Relaxed crystal structures

Na6(PO4)2·H2O (C2/c), relaxed in r2SCAN+rVV10:
{"group": "C2/c", "cell": {"a": 9.47, "b": 5.372, "c": 16.75, "beta": 102.92}, "sites": [["Na", "8f", -0.0009, 0.0943, 0.099], ["Na", "8f", 0.1484, 0.3281, 0.7844], ["Na", "8f", 0.1839, 0.4731, 0.9517], ["H", "8f", 0.0839, 0.1554, 0.2718], ["P", "8f", 0.1572, 0.3861, 0.613], ["O", "4e", 0, 0.0455, 0.25], ["O", "8f", 0.0313, 0.4793, 0.6495], ["O", "8f", 0.0992, 0.2339, 0.5341], ["O", "8f", 0.2471, 0.3899, 0.0938], ["O", "8f", 0.2435, 0.2872, 0.3244]]}

Ti2O(PO4)2·2H2O (P-1), relaxed in r2SCAN+rVV10:
{"group": "P-1", "cell": {"a": 5.164, "b": 8.455, "c": 9.801, "alpha": 72.67, "beta": 85.53, "gamma": 85.08}, "sites": [["Ti", "2i", 0.0508, 0.355, 0.3178], ["Ti", "2i", 0.2658, 0.7547, 0.1544], ["H", "2i", 0.1424, 0.8751, 0.4438], ["H", "2i", 0.2333, 0.6646, 0.8932], ["H", "2i", 0.4262, 0.5618, 0.807], ["H", "2i", 0.3725, 0.8093, 0.5421], ["P", "2i", 0.2214, 0.1748, 0.069], ["P", "2i", 0.2466, 0.3145, 0.6257], ["O", "2i", 0.0326, 0.7555, 1.0044], ["O", "2i", 0.0242, 0.216, 0.7145], ["O", "2i", 0.1962, 0.202, 0.2185], ["O", "2i", 0.187, 0.8429, 0.5432], ["O", "2i", 0.189, 0.5015, 0.6033], ["O", "2i", 0.2445, 0.5201, 0.2201], ["O", "2i", 0.2534, 0.6183, 0.8122], ["O", "2i", 0.2737, 0.2803, 0.4784], ["O", "2i", 0.268, 0.9909, 0.0847], ["O", "2i", 0.4483, 0.27, 0.9813], ["O", "2i", 0.498, 0.7465, 0.3023]]}
